Relaxed structures: CdW on amorphous Al2O3

The learned potential PET-MAD made the oxide and the electrode by melting and quenching. DFT then relaxed the atoms toward forces of 0.1 eV/Å.

A periodic stack of oxide and electrode (Al58Cd33O87W32), relaxed in r2SCAN:
210
Lattice="10.5 0 0 0 10.5 0 0 0 27.4606" pbc="T T T"
O 7.989 8.415 0.12
Al 10.327 3.343 0.376
O 2.361 5.949 0.504
Al 0.708 6.362 0.646
O 7.362 5.678 0.697
O 1.614 3.24 1.019
O 4.703 1.744 1.176
O 9.497 1.921 1.187
O 4.548 4.634 1.189
O 6.956 3.199 1.335
O 10.269 4.957 1.285
O 2.895 9.623 1.341
O 7.112 0.242 1.458
Al 10.376 0.378 1.529
Al 5.324 10.454 1.491
Al 7.844 1.774 1.81
Al 7.673 9.032 1.782
O 0.697 7.7 1.872
Al 5.293 3.201 1.977
Al 3.239 5.576 1.953
O 5.894 8.684 2.007
O 1.278 1.072 2.253
O 9.396 9.617 2.336
Al 2.231 8.383 2.392
Al 7.341 5.939 2.455
O 3.49 7.213 2.67
O 8.187 7.485 2.669
Al 1.745 2.908 2.769
Al 2.825 0.404 2.859
Al 9.951 4.748 3.017
Al 9.847 7.91 3.115
O 4.581 0.082 3.166
O 8.236 4.644 3.266
O 2.496 4.678 3.313
Al 5.107 7.711 3.264
O 5.854 6.116 3.386
O 7.822 1.9 3.528
O 0.205 3.291 3.614
O 2.959 2.011 3.687
O 5.691 3.492 3.671
O 1.97 9.525 3.745
O 10.327 6.222 3.769
Al 7.457 3.488 4.391
O 10.036 0.662 4.809
Al 5.202 4.826 4.804
O 10.244 8.36 4.826
O 5.076 8.572 4.812
Al 5.165 10.347 4.837
Al 8.267 0.999 5.001
Al 0.699 9.809 4.998
Al 10.459 2.402 5.168
Al 2.643 5.126 5.157
O 6.779 0.223 5.336
O 4.08 6.193 5.307
Al 3.099 2.208 5.461
Al 10.355 6.652 5.485
O 8.735 2.73 5.592
O 3.811 3.813 5.575
O 6.752 4.615 5.651
O 3.872 0.608 5.879
O 1.461 2.512 5.947
O 1.321 5.846 6.034
Al 4.775 7.55 6.265
O 9.033 6.204 6.442
O 1.376 9.961 6.555
Al 7.421 5.801 6.843
O 6.215 7.005 7.026
Al 2.997 10.077 7.196
O 3.743 8.491 7.3
Cd 7.19 0.236 7.937
Cd 10.015 10.204 7.931
Cd 8.181 3.12 8.084
Cd 0.957 5.65 8.36
Cd 5.449 2.405 8.984
Cd 2.698 1.717 9.267
Cd 3.546 7.468 9.526
Cd 0.079 3.072 9.669
Cd 3.245 4.326 9.659
Cd 6.076 5.153 9.751
Cd 6.902 7.923 9.805
Cd 4.971 10.223 9.792
Cd 8.901 5.521 9.999
Cd 10.158 8.041 10.011
Cd 1.703 9.881 10.04
Cd 9.088 0.416 10.527
Cd 7.665 2.828 10.988
W 1.18 5.583 11.278
W 5.027 3.338 11.937
W 4.068 5.886 11.914
W 0.851 1.686 12.009
W 3.219 0.717 12.095
W 2.18 7.934 12.092
W 5.032 8.462 12.087
W 7.802 9.05 12.279
W 6.133 0.57 12.423
W 9.799 4.03 12.415
W 7.262 5.918 12.532
W 9.866 6.902 12.613
W 0.212 9.635 12.576
W 2.432 3.715 12.898
W 8.987 0.886 13.501
W 7.296 2.955 13.781
W 4.525 1.961 14.059
W 5.295 4.606 14.112
W 5.944 7.346 14.219
W 3.819 9.569 14.158
W 3.365 6.433 14.278
W 1.79 0.985 14.434
W 0.633 5.591 14.454
W 8.634 8.203 14.479
W 10.496 2.971 14.58
W 1.347 8.18 14.571
W 8.328 5.22 14.666
W 6.558 10.406 14.713
W 2.875 3.664 15.434
W 10.19 10.25 15.496
W 3.674 0.854 16.235
Cd 8.468 1.941 16.36
Cd 5.885 2.976 16.422
Cd 4.877 8.659 16.666
W 1.915 9.532 16.706
Cd 7.205 6.925 16.819
Cd 10.02 7.37 16.814
Cd 4.788 5.658 16.851
Cd 2.023 6.142 16.931
Cd 0.934 1.835 17.146
Cd 10.134 4.409 17.314
Cd 8.013 9.614 17.276
Cd 5.829 0.681 18.142
Cd 3.494 3.206 18.207
Cd 7.473 4.519 18.379
Cd 2.93 7.933 18.809
Cd 0.269 9.32 19.001
Cd 2.877 0.491 19.12
O 2.908 3.9 20.281
O 4.259 8.474 20.433
Al 9.166 4.303 20.732
O 7.475 4.941 20.768
O 7.293 10.116 20.905
Al 2.027 2.482 20.972
O 9.911 8.374 20.995
Al 5.767 9.153 20.953
O 6.8 7.645 21.084
O 8.599 2.557 21.175
Al 2.892 5.391 21.151
O 2.101 7.015 21.203
O 0.438 3.467 21.265
Al 8.259 8.657 21.424
Al 6.331 5.976 21.541
O 0.904 1.05 21.584
Al 7.53 1.226 21.718
O 4.523 5.837 21.789
O 10.04 5.65 21.86
Al 0.416 7.215 21.864
Al 3.561 8.2 22.039
Al 10.026 1.999 22.121
O 6.037 1.641 22.437
O 3.02 1.914 22.57
O 2.391 9.377 22.616
O 5.066 9.406 22.567
O 8.958 0.62 22.703
O 2.266 4.878 22.817
Al 1.931 0.528 22.881
Al 0.51 4.522 22.927
O 8.121 8.541 23.19
Al 4.628 2.168 23.278
O 6.644 5.918 23.36
O 10.475 2.922 23.603
Al 3.777 5.422 23.591
O 4.909 3.888 23.692
O 3.458 7.362 23.663
O 0.608 7.534 23.678
Al 7.085 7.466 24.123
Al 8.808 10.049 24.129
Al 5.566 10.056 24.132
Al 1.928 8.656 24.202
Al 6.507 4.385 24.323
O 7.886 3.256 24.387
O 1.221 10.48 24.444
O 7.161 0.103 24.597
O 10.248 5.195 24.567
O 4.675 1.034 24.736
O 5.711 8.354 24.828
Al 9.907 6.927 24.993
Al 9.672 3.556 25.061
Al 7.669 1.663 25.233
O 9.575 8.864 25.191
O 9.329 1.062 25.342
O 3.753 5.689 25.346
O 8.02 6.782 25.455
Al 4.244 7.448 25.462
O 2.887 8.658 25.805
Al 0.526 0.795 25.903
O 6.191 4.668 26.057
O 0.646 2.728 26.236
O 6.641 2.158 26.523
O 3.887 3.168 26.502
Al 4.952 1.62 26.613
O 2.266 0.89 26.697
O 8.969 3.776 26.725
O 10.452 7.151 26.744
Al 4.532 5.003 26.79
O 5.216 6.894 26.919
Al 9.595 8.739 26.907
Al 2.313 2.627 26.994
Al 7.015 6.973 26.986
Al 3.133 9.903 27.067
O 4.836 10.341 27.145
Al 7.303 3.986 27.259
O 0.038 10.176 27.352

A periodic stack of oxide and electrode (Al58Cd33O87W32), relaxed in r2SCAN:
210
Lattice="10.5 0 0 0 10.5 0 0 0 28.3329" pbc="T T T"
O 6.188 3.336 0.233
Al 2.825 5.71 0.224
Al 0.266 0.281 0.346
O 9.017 4.267 0.261
O 6.411 5.828 0.44
Al 5.738 1.643 0.536
O 2.84 3.984 0.522
O 3.962 1.22 0.625
O 1.665 9.664 0.818
Al 3.503 9.969 0.819
Al 2.654 2.38 0.938
O 1.024 5.929 1.061
Al 1.083 7.763 1.088
Al 7.424 4.528 1.158
Al 5.624 7.384 1.154
O 9.708 8.01 1.266
Al 10.114 5.031 1.439
O 4 6.495 1.516
O 4.896 9.216 1.647
O 10.092 0.913 1.85
O 6.128 1.199 2.202
O 8.645 5.801 2.173
O 8.011 9.494 2.524
O 2.232 2.12 2.64
O 0.184 3.877 2.618
O 6.559 7.404 2.638
Al 8.411 7.699 2.672
Al 6.251 9.937 2.721
Al 0.446 2.154 2.815
O 7.255 3.815 2.754
O 1.885 7.759 2.75
Al 3.195 6.488 3.132
Al 9.18 0.164 3.333
Al 6.55 2.398 3.602
O 2.594 4.87 3.595
Al 8.001 5.188 3.813
O 7.804 1.124 4.048
Al 2.965 3.133 3.987
O 10.351 1.325 4.202
O 4.672 2.628 4.246
Al 0.76 4.748 4.238
Al 1.067 8.227 4.243
O 8.433 7.009 4.331
O 5.86 9.325 4.311
O 10.108 9.253 4.266
Al 5.981 7.408 4.409
O 4.139 7.152 4.52
O 6.343 5.58 4.595
O 9.464 4.59 4.689
O 0.873 6.514 4.827
O 1.419 3.206 5.028
O 7.109 3.104 5.284
O 2.17 9 5.403
Al 7.799 1.467 5.848
Al 0.402 1.865 5.76
Al 4.701 2.086 6.038
Al 6.33 4.512 6.005
Al 3.44 7.886 6.038
O 3.125 1.339 6.13
Al 8.224 7.034 6.114
O 6.681 7.851 6.119
Al 6.15 9.625 6.066
Al 9.814 9.555 6.097
O 6.046 0.94 6.274
O 8.201 10.21 6.26
Al 9.221 4.204 6.408
O 0.589 0.26 6.531
O 9.34 2.427 6.48
O 7.845 5.334 6.712
Al 0.739 6.578 6.656
O 9.8 7.805 6.652
Al 2.409 10.351 6.71
O 5.015 3.686 6.809
O 4.471 9.13 6.761
O 0.136 4.995 7.074
O 2.388 6.944 7.09
Cd 5.27 3.714 9.086
Cd 4.714 8.989 9.173
Cd 0.509 4.519 9.284
Cd 2.035 7.46 9.46
Cd 1.974 10.339 9.502
Cd 8.114 4.253 9.789
Cd 8.745 9.619 9.781
Cd 7.117 1.565 10.07
Cd 6.987 7.07 10.089
Cd 4.414 6.224 10.234
Cd 10.077 6.897 10.435
Cd 4.432 1.062 10.605
Cd 10.392 1.749 10.575
Cd 2.762 3.377 10.565
W 6.052 9.443 11.804
W 0.324 9.573 11.977
W 5.781 4.374 12.145
W 3.083 8.371 12.118
W 0.455 4.278 12.184
W 2.164 0.952 12.291
W 8.394 8.201 12.276
W 8.424 0.414 12.36
W 8.479 2.972 12.386
W 2.852 5.625 12.432
W 8.278 5.607 12.367
W 6.083 1.734 12.946
W 5.689 6.994 12.964
W 3.658 2.901 13.24
W 0.396 6.874 13.301
W 4.111 10.317 13.507
W 0.132 1.625 13.679
W 1.478 9.484 14.289
W 6.657 9.521 14.271
W 6.84 4.298 14.547
W 3 7.344 14.47
W 9.326 9.351 14.51
W 9.489 4.335 14.551
W 1.686 4.413 14.645
W 8.216 6.892 14.632
W 4.382 4.917 14.673
W 8.185 1.601 14.823
Cd 2.542 1.45 15.416
W 5.603 1.851 15.379
W 5.701 7.086 15.479
W 0.32 6.442 15.771
W 10.293 0.612 16.196
Cd 4.324 9.563 16.239
W 0.219 3.157 16.492
Cd 7.158 10.328 16.909
Cd 3.118 6.365 17.14
Cd 1.506 8.781 17.134
Cd 3.032 3.543 17.193
Cd 8.412 5.543 17.184
Cd 7.865 2.806 17.347
Cd 5.636 4.62 17.297
Cd 9.111 8.317 17.254
Cd 4.804 1.476 18.228
Cd 1.793 1.01 18.347
Cd 5.845 7.34 18.471
Cd 9.179 0.552 18.81
Cd 0.43 6.306 18.966
Cd 3.732 9.422 19.193
Cd 10.464 3.473 19.268
Cd 6.616 9.766 19.78
Cd 7.037 2.174 20.087
O 3.406 8.246 21.141
O 0.197 2.222 21.307
O 6.47 6.532 21.402
O 0.544 9.515 21.632
O 1.856 4.683 21.737
O 5.992 3.113 21.845
Al 0.572 6.002 21.817
Al 4.821 7.393 21.808
Al 10.398 0.654 21.979
Al 5.982 4.855 22.086
O 9.51 6.995 22.107
Al 2.049 8.753 22.116
O 4.388 5.611 22.227
O 8.829 10.411 22.206
Al 0.874 3.347 22.442
Al 7.813 6.71 22.56
Al 9.482 8.77 22.645
O 1.622 7.154 22.805
Al 3.237 4.41 22.904
O 6.654 0.46 23.116
O 5.135 8.561 23.128
O 2.304 2.825 23.281
O 10.44 4.599 23.317
Al 5.78 2.005 23.357
O 7.208 5.234 23.386
O 7.824 8.238 23.39
O 2.377 9.792 23.545
Al 8.338 0.934 23.761
O 10.297 1.092 23.766
O 4.601 3.433 23.958
Al 6.651 9.403 24.002
O 4.406 0.855 24.118
O 7.41 2.53 24.196
O 10.31 8.953 24.205
Al 4.066 9.5 24.25
Al 2.186 6.831 24.435
O 2.984 5.296 24.486
Al 3.216 2.031 24.552
Al 0.943 10.359 24.624
Al 7.331 4.177 24.8
Al 10.436 4.95 25.02
O 3.186 8.051 25.216
O 8.015 10.388 25.207
O 0.652 6.543 25.31
O 1.84 1.175 25.436
O 5.559 9.323 25.428
Al 4.157 4.457 25.548
O 8.788 4.67 25.666
Al 10.304 8.084 25.727
O 5.982 4.47 25.941
O 3.29 3.002 26.112
O 0.538 3.82 26.325
O 1.044 9.305 26.284
Al 1.669 2.482 26.602
Al 8.135 0.582 26.812
O 9.09 7.613 26.801
Al 2.577 8.56 26.785
O 8.928 2.052 26.874
Al 9.368 3.644 27.001
O 4.038 5.452 27.149
Al 5.703 9.478 27.144
O 3.949 9.417 27.521
O 6.462 0.561 27.609
Al 5.584 4.772 27.647
O 9.238 10.135 27.909
O 2.188 7.368 27.979
O 1.304 1.73 28.197
O 6.723 8.405 28.208
Al 8.605 8.467 28.185

A periodic stack of oxide and electrode (Al58Cd33O87W32), relaxed in r2SCAN:
210
Lattice="10.5 0 0 0 10.5 0 0 0 28.1745" pbc="T T T"
O 4.697 2.001 0.026
O 10.242 6.979 0.057
O 4.021 4.928 0.224
O 5.93 9.886 0.193
O 6.816 3.759 0.266
Al 5.866 8.19 0.418
O 0.47 1.222 0.531
Al 0.733 2.979 0.557
Al 5.158 3.639 0.63
O 7.554 7.671 0.814
Al 5.732 0.844 1.015
Al 2.43 4.916 1.011
O 0.457 9.188 1.135
Al 7.982 3.082 1.314
O 9.736 3.539 1.343
O 4.466 7.738 1.319
O 7.439 1.361 1.554
O 2.25 3.217 1.561
Al 0.282 7.476 1.809
O 1.577 6.172 1.891
Al 0.795 0.202 1.989
O 4.921 3.601 2.423
O 4.754 0.993 2.479
O 9.29 6.484 2.467
O 2.336 0.622 2.659
Al 3.366 2.337 2.7
Al 9.536 4.738 2.743
Al 7.694 7.294 2.68
Al 8.114 0.274 2.807
O 7.863 4.073 2.811
O 6.161 6.327 2.81
O 9.886 0.407 3.015
Al 4.589 7.239 2.965
O 7.569 9.083 3.072
Al 6.202 4.585 3.262
Al 3.785 10.359 3.416
O 3.507 6.023 3.667
Al 1.674 6.148 3.727
O 0.765 7.752 3.667
O 0.486 4.635 3.774
O 4.367 8.773 3.895
O 2.706 2.954 4.269
O 7.85 0.884 4.411
Al 9.84 0.568 4.848
O 7.691 7.184 4.774
O 3.725 0.662 4.944
Al 7.594 8.934 4.917
Al 1.104 3.347 4.955
O 6.417 4.592 4.967
O 10.249 2.238 5.165
Al 0.243 8.524 5.236
O 9.206 9.437 5.317
O 0.981 10.166 5.336
Al 3.663 5.819 5.534
O 1.888 5.976 5.508
Al 3.727 2.396 5.723
Al 7.513 5.759 5.828
Al 4.692 8.76 5.803
O 6.295 9.749 5.833
Al 6.88 1.127 5.872
O 4.83 7.034 5.869
O 5.505 2.228 6.021
O 9.101 4.956 5.985
Al 2.491 0.11 6.157
O 4.024 4.219 6.191
Al 0.275 5.663 6.336
O 0.001 7.373 6.514
Al 9.44 3.192 6.642
O 0.742 3.968 6.601
Al 5.757 3.973 6.554
O 8.065 2.074 6.75
O 2.47 1.748 6.784
O 3.349 9.26 6.756
O 6.699 5.269 7.317
Cd 1.649 2.421 8.719
Cd 10.4 8.198 8.662
Cd 6.256 2.539 9.036
Cd 9.375 3.146 9.533
Cd 6.311 5.499 9.511
Cd 7.744 8.858 9.804
Cd 10.137 0.354 9.866
Cd 2.1 9.534 9.948
Cd 3.639 4.002 10.1
Cd 9.201 5.985 10.065
Cd 4.494 0.464 10.361
Cd 4.732 7.716 10.504
W 7.557 0.992 11.105
W 2.046 1.838 11.506
Cd 0.464 7.818 11.73
Cd 0.503 4.503 11.846
W 5.605 2.638 11.883
W 7.272 6.931 11.935
W 7.946 4.053 12.033
Cd 2.705 6.461 12.24
W 9.589 1.914 12.284
W 5.273 5.196 12.258
W 6.18 9.619 12.259
W 8.904 9.609 12.48
W 3.339 9.318 12.56
W 1.024 10.432 12.901
W 3.166 3.768 12.996
W 3.892 1.227 13.479
W 9.156 6.423 13.462
W 5.104 7.525 13.503
W 7.114 1.008 13.903
W 1.049 2.479 13.961
W 5.96 3.324 14.33
W 9.053 3.772 14.331
W 7.648 8.557 14.492
W 6.903 5.823 14.586
Cd 1.188 5.389 14.67
W 4.18 5.52 14.815
W 9.504 0.758 14.861
Cd 0.044 8.513 14.882
W 5.009 9.73 14.919
W 2.921 8.032 15.063
W 2.258 0.129 15.251
W 3.089 3.077 15.52
W 7.963 2.383 16.231
W 4.959 1.544 16.253
W 5.931 7.526 16.458
W 7.015 10.448 16.544
Cd 9.172 5.467 16.572
Cd 0.329 2.829 16.68
W 8.369 8.214 16.919
Cd 5.823 4.448 16.974
Cd 2.557 5.874 17.142
Cd 1.053 8.539 17.523
Cd 3.883 9.37 17.518
Cd 9.684 0.224 17.73
Cd 2.264 1.185 17.95
Cd 3.808 3.409 18.615
Cd 6.406 1.987 18.666
Cd 7.296 6.201 18.77
Cd 9.001 3.231 18.948
Cd 4.494 6.821 18.884
Cd 1.137 4.354 19.105
Cd 6.527 9.293 19.05
Cd 9.942 6.788 19.252
O 3.789 7.248 21.004
O 5.494 9.81 21.094
O 8.992 2.743 21.315
O 2.025 4.634 21.333
Al 2.541 6.238 21.671
O 1.005 7.167 21.711
Al 4.215 8.785 21.717
O 0.952 1.859 21.847
O 6.1 2.314 21.774
Al 8.819 6.413 21.841
O 2.617 9.713 21.794
Al 7.549 3.422 21.872
O 7.426 5.234 21.896
Al 6.312 0.531 22.031
O 10.299 10.072 22.007
Al 1.066 8.857 22.075
Al 9.735 1.415 22.199
O 8.027 0.45 22.339
O 3.322 2.17 22.296
Al 1.856 3.289 22.329
O 8.191 7.943 22.352
Al 2.238 0.79 22.458
Al 4.761 3.007 22.722
O 4.798 4.721 22.686
Al 8.804 9.441 22.808
Al 6.341 5.176 23.311
O 4.542 8.371 23.408
O 9.694 5.968 23.46
O 2.582 6.328 23.493
O 5.561 0.367 23.636
O 7.28 3.593 23.73
Al 0.843 6.73 23.768
O 0.899 8.491 23.822
O 9.847 2.063 23.953
O 1.686 0.521 24.13
O 1.804 3.435 24.136
Al 4.025 6.853 24.372
O 5.921 6.394 24.489
O 9.188 9.713 24.534
O 4.722 2.878 24.58
Al 8.471 2.772 24.819
Al 4.952 9.486 24.778
Al 0.476 9.829 24.921
Al 5.715 1.488 24.999
Al 0.978 1.968 24.985
Al 3.228 3.693 25.228
Al 9.366 5.646 25.216
O 7.44 1.383 25.531
O 0.535 6.179 25.531
O 6.636 9.051 25.463
O 3.743 5.366 25.661
O 3.82 8.237 25.683
O 9.079 4.058 25.784
Al 6.686 7.302 25.759
Al 8.058 10.153 25.81
O 4.636 0.427 25.89
O 0.162 0.821 26.113
O 8.347 6.885 26.163
O 2.533 2.407 26.305
O 0.922 8.949 26.43
Al 2.595 8.7 26.914
Al 3.537 1.127 27.081
Al 0.937 6.186 27.215
Al 4.086 6.225 27.189
O 5.656 7.045 27.178
O 8.941 9.554 27.277
O 2.501 6.995 27.533
Al 0.246 10.236 27.576
Al 8.788 7.798 27.713
O 2.706 10.247 27.705
O 1.219 4.546 27.887

A periodic stack of oxide and electrode (Al58Cd33O87W32), relaxed in r2SCAN:
210
Lattice="10.5 0 0 0 10.5 0 0 0 28.9391" pbc="T T T"
Al 4.083 1.415 0.208
O 4.986 2.933 0.173
O 6.017 7.651 0.423
O 5.438 0.089 0.518
Al 9.636 5.496 0.46
Al 2.458 5.672 0.526
Al 4.78 8.945 0.639
Al 10.211 9.795 0.645
O 9.079 3.782 0.749
Al 6.582 3.354 0.789
Al 7.158 0.176 0.888
O 1.569 9.759 0.899
O 10.22 1.01 0.953
O 7.52 1.877 0.986
O 0.777 5.278 1.004
O 8.453 6.572 0.965
O 2.649 7.31 1.186
Al 1.596 1.028 1.466
Al 6.881 6.547 1.615
O 6.128 4.881 1.712
Al 9.295 2.28 1.771
O 3.392 1.482 2.008
O 2.919 4.746 2.111
O 9.903 8.828 2.072
O 4.327 9.081 2.345
O 0.698 2.674 2.446
O 7.182 9.859 2.516
Al 1.187 4.395 2.552
Al 4.584 4.946 2.736
Al 3.313 7.679 2.807
Al 8.447 8.671 3.051
O 1.207 0.287 3.226
O 4.668 6.611 3.233
O 7.306 7.303 3.178
O 8.562 2.074 3.328
Al 0.605 9.152 3.388
Al 5.56 9.826 3.399
Al 3.997 2.126 3.537
O 5.463 1.059 3.78
O 1.902 8.004 3.84
O 4.823 3.675 3.898
O 0.298 4.841 3.933
Al 0.954 1.805 4.044
Al 7.205 1.572 4.28
O 9.617 8.87 4.414
O 2.506 2.599 4.502
Al 6.28 7.207 4.652
O 5.527 8.785 4.775
O 7.695 0.243 5.311
O 6.841 2.826 5.438
O 0.066 1.369 5.462
O 6.045 5.706 5.497
O 2.532 5.775 5.463
Al 10.402 5.081 5.596
Al 1.792 7.339 5.601
Al 5.534 4.021 5.719
Al 2.589 4.059 5.742
O 7.74 7.435 5.884
O 0.078 6.814 5.972
Al 9.361 8.102 6
Al 9.151 0.499 6.181
O 8.789 4.751 6.251
O 0.936 3.807 6.462
O 1.871 8.797 6.514
O 4.053 3.661 6.563
Al 7.902 3.294 6.778
Al 7.38 5.878 6.848
Cd 5.977 9.742 6.789
Al 0.334 2.247 7.043
O 9.728 9.535 7.005
O 9.01 2.017 7.231
O 6.587 4.265 7.439
Al 0.988 9.668 7.749
O 1.052 0.968 7.958
Cd 4.541 4.316 8.749
Cd 7.671 6.97 9.325
Cd 6.074 9.649 9.458
Cd 9.597 4.607 9.652
Cd 0.329 1.744 10.083
Cd 1.546 8.488 10.138
Cd 2.001 4.549 10.382
Cd 4.368 6.863 10.365
Cd 9.176 9.339 10.486
Cd 5.178 2.234 10.665
Cd 6.48 5.085 11.383
Cd 8.214 2.914 11.532
Cd 10.021 6.73 11.611
W 6.924 0.251 11.928
W 6.826 8.182 11.965
Cd 3.909 9.423 12.046
Cd 2.382 1.522 12.232
W 9.851 0.724 12.514
W 2.306 6.784 12.455
W 3.799 4.237 12.708
W 1.304 4.268 13.2
W 1.103 9.331 13.17
W 4.86 6.772 13.277
W 5.112 1.504 13.356
Cd 8.053 6.156 13.604
W 8.8 8.908 13.615
W 7.986 1.27 14.116
W 9.445 3.721 14.131
Cd 6.333 3.966 14.136
W 5.856 9.437 14.133
W 0.538 6.883 14.32
W 0.62 1.725 14.474
W 3.335 0.251 14.948
W 3.139 2.979 14.92
W 3.121 8.205 14.874
W 3.166 5.613 15.072
W 6.008 7.118 15.639
W 0.416 9.721 15.558
W 5.954 1.517 15.865
W 0.572 4.445 15.893
W 7.87 9.739 15.921
W 9.157 7.247 16.076
Cd 7.952 4.61 16.523
W 1.654 1.8 16.747
Cd 9.126 1.807 16.701
W 5.135 9.464 16.727
Cd 5.146 4.157 16.835
W 1.326 7.115 16.853
W 4.016 6.979 17.209
W 2.46 9.573 17.44
W 3.978 1.397 17.532
W 7.237 7.963 17.745
Cd 2.59 4.501 17.963
Cd 9.896 9.016 18.232
Cd 9.501 6.017 18.548
Cd 6.919 0.349 18.569
Cd 0.061 3.316 18.684
Cd 6.151 5.678 19.147
Cd 0.797 0.655 19.301
Cd 7.689 3.123 19.256
Cd 2.215 7.794 19.599
Cd 5.112 8.388 19.642
Cd 4.862 3.042 19.726
Cd 3.657 0.243 20.136
O 9.432 5.683 20.716
Al 10.306 4.203 21.309
O 0.999 8.061 21.583
Al 10.25 6.839 21.692
O 3.976 3.746 21.816
O 0.808 2.697 21.95
O 0.851 5.441 22.212
O 3.005 1.012 22.334
Al 2.605 2.723 22.39
O 9.169 0.502 22.464
O 6.734 5.766 22.483
O 8.945 7.753 22.52
O 8.989 3.608 22.578
Al 5.163 4.806 22.623
Al 9.874 2.023 22.813
Al 1.605 8.502 23.133
O 3.96 6.024 23.2
Al 9.199 9.441 23.158
Al 2.234 5.468 23.296
Al 7.728 4.558 23.369
O 3.242 9.062 23.389
Al 7.441 7.204 23.463
Al 3.767 0.323 23.739
O 6.19 3.705 23.77
O 2.308 3.785 23.841
O 0.341 9.407 23.966
Al 4.062 7.589 24.136
O 5.838 7.748 24.111
O 1.831 7.004 24.152
O 7.881 9.061 24.282
O 4.073 1.978 24.483
O 10.042 2.049 24.597
O 8.214 5.878 24.576
O 4.884 10.151 24.947
Al 5.715 2.488 25.034
Al 6.339 9.192 25.059
O 7.147 1.576 25.448
Al 3.207 3.494 25.378
O 0.174 5.012 25.542
Al 0.271 3.254 25.717
Al 0.402 9.334 25.738
Al 8.822 1.335 25.753
O 2.876 5.284 25.813
Al 1.375 6.352 25.87
O 10.483 7.561 25.907
O 3.748 7.854 25.882
Al 9.225 6.234 26.064
O 1.853 2.625 26.23
O 4.819 3.495 26.232
O 1.835 10.146 26.333
O 9.397 10.202 26.282
Al 4.207 9.544 26.652
O 6.008 8.974 26.821
O 9.457 2.622 26.874
Al 3.699 6.388 26.991
O 8.108 7.469 26.976
Al 2.316 1.151 27.133
O 5.498 6.068 27.084
O 4.028 0.747 27.331
Al 8.962 8.916 27.497
O 9.367 5.291 27.639
Al 6.449 7.425 27.582
O 1.963 6.821 27.656
Al 5.176 4.293 27.756
Al 8.649 3.715 27.935
O 6.949 3.978 28.082
O 0.087 8.707 28.207
O 3.649 8.8 28.256
O 3.714 5.148 28.394
Al 1.923 8.379 28.733
O 2.244 1.64 28.814
O 8.36 9.789 28.901
